Relaxed surfaces of Ni2Sn5 (I4/m)

Miller indices refer to the conventional cell with roughly a = 9.8 Å, c = 6.2 Å. A slab's termination, or an adsorbate's site, needn't be the most stable one. Unless it was free, the lattice is the bulk crystal's, which may come from another functional.

A (110) slab (8 Ni and 20 Sn atoms), relaxed in r2SCAN:
28
Lattice="6.2085 0 0 3.1043 6.9495 0 0 0 26.8026" pbc="T T F"
Sn 1.509 2.326 7.247
Sn 4.699 2.326 7.247
Ni 3.104 4.292 8.158
Sn 4.702 6.363 8.342
Sn 7.715 6.363 8.342
Ni 6.209 1.485 9.388
Sn 4.686 3.574 10.022
Sn 7.731 3.574 10.022
Ni 6.209 5.644 10.697
Sn 1.563 0.721 11.27
Sn 4.646 0.721 11.27
Ni 3.104 2.826 12.036
Sn 4.619 4.949 12.784
Sn 7.798 4.949 12.784
Sn 1.515 2.001 14.019
Sn 4.693 2.001 14.019
Ni 6.209 4.123 14.766
Sn 4.667 6.229 15.532
Sn 7.75 6.229 15.532
Ni 3.104 1.306 16.106
Sn 1.581 3.375 16.781
Sn 4.627 3.375 16.781
Ni 3.104 5.465 17.415
Sn 1.598 0.586 18.46
Sn 4.61 0.586 18.46
Ni 6.209 2.658 18.644
Sn 4.614 4.623 19.556
Sn 7.804 4.623 19.556

A (110) slab with H added as an adsorbate (1 H, 8 Ni and 20 Sn atoms), relaxed in r2SCAN with the first 20 atoms held:
29
Lattice="6.2085 0 0 3.1043 6.9495 0 0 0 26.8026" pbc="T T F"
Sn 1.509 2.326 5.997
Sn 4.699 2.326 5.997
Ni 3.104 4.292 6.908
Sn 4.702 6.363 7.092
Sn 7.715 6.363 7.092
Ni 6.209 1.485 8.138
Sn 4.686 3.574 8.772
Sn 7.731 3.574 8.772
Ni 6.209 5.644 9.447
Sn 1.563 0.721 10.02
Sn 4.646 0.721 10.02
Ni 3.104 2.826 10.786
Sn 4.619 4.949 11.534
Sn 7.798 4.949 11.534
Sn 1.515 2.001 12.769
Sn 4.693 2.001 12.769
Ni 6.209 4.123 13.516
Sn 4.667 6.229 14.282
Sn 7.75 6.229 14.282
Ni 3.104 1.306 14.856
Sn 4.613 3.378 15.534
Sn 1.539 3.36 15.572
Ni 3.096 5.467 16.197
Sn 4.574 0.493 17.145
Sn 1.586 0.589 17.193
Ni 6.117 2.58 17.464
Sn 4.624 4.627 18.361
Sn 7.81 4.574 18.377
H 5.237 2.045 18.585
